Relaxed point defects in NaCaCuSi (Pmn21)

Each is one defect in a periodic cell, named by the atoms that it adds and removes. Nearby atoms may have rearranged, and its site needn't be the most stable one. Unless it was free, the lattice is the bulk crystal's, which may come from another functional.

One Cu vacancy (Ca16Cu15Na16Si16), relaxed in r2SCAN:
63
Lattice="8.7892 -7.7407 0 -8.7892 -7.7407 0 0 23.222 -11.3396" pbc="T T T"
Na -1.542 10.918 -10.941
Na 1.542 10.918 -10.941
Cu -4.392 12.81 -10.607
Cu 4.392 12.81 -10.607
Ca -7.071 14.239 -10.638
Ca 7.071 14.239 -10.638
Na -1.592 18.366 -10.644
Na 1.592 18.366 -10.644
Cu -4.414 16.65 -10.544
Cu 4.414 16.65 -10.544
Ca -1.712 14.404 -10.428
Ca 1.712 14.404 -10.428
Si -4.472 14.752 -9.315
Si 4.472 14.752 -9.315
Si 0 4.682 -8.879
Si 0 12.28 -8.818
Ca -2.305 9.182 -8.028
Ca 2.305 9.182 -8.028
Na -2.812 4.794 -7.891
Na 2.812 4.794 -7.891
Cu 0 2.686 -7.811
Na -2.834 12.665 -7.843
Na 2.834 12.665 -7.843
Cu 0 6.65 -7.742
Cu 0 14.226 -7.696
Ca -5.963 8.886 -7.64
Ca 5.963 8.886 -7.64
Si 0 0.738 -6.583
Si 0 8.433 -6.366
Si -4.482 3.084 -6.066
Si 4.482 3.084 -6.066
Na -1.598 2.92 -5.053
Na 1.598 2.92 -5.053
Na -7.252 2.92 -5.041
Na 7.252 2.92 -5.041
Cu -4.449 5.052 -4.954
Cu 4.449 5.052 -4.954
Ca -1.775 6.562 -4.985
Ca 1.775 6.562 -4.985
Ca -1.702 -1.178 -4.899
Ca 1.702 -1.178 -4.899
Cu -4.393 1.185 -4.831
Cu 4.393 1.185 -4.831
Si -4.364 -0.76 -3.653
Si 4.364 -0.76 -3.653
Si 0 -3.044 -3.172
Si 0 4.665 -3.217
Na -2.821 -2.966 -2.237
Na 2.821 -2.966 -2.237
Na -5.973 -2.859 -2.192
Na 5.973 -2.859 -2.192
Cu 0 2.671 -2.163
Ca -2.653 -6.591 -2.06
Ca 2.653 -6.591 -2.06
Cu 0 -5.021 -2.07
Ca -2.668 1.174 -2.055
Ca 2.668 1.174 -2.055
Cu 0 -8.924 -1.967
Cu 0 -1.1 -2.008
Si 0 -6.97 -0.799
Si 0 0.809 -0.761
Si -4.384 -4.645 -0.381
Si 4.384 -4.645 -0.381
